Relaxed crystal structures

MoO3 (R3m), relaxed in r2SCAN+rVV10:
{"group": "R3m", "cell": {"a": 5.4, "c": 6.703}, "sites": [["Mo", "3a", 0, 0, 0], ["O", "9b", 0.8326, 0.1674, 0.1176]]}

MoO3 (Ama2), relaxed in r2SCAN+rVV10:
{"group": "Ama2", "cell": {"a": 6.601, "b": 9.192, "c": 3.971}, "sites": [["Mo", "4b", 0.25, 0.0886, 0.1224], ["O", "4a", 0, 0, 0.0372], ["O", "4b", 0.25, 0.0774, 0.5557], ["O", "4b", 0.25, 0.2699, 1.054]]}
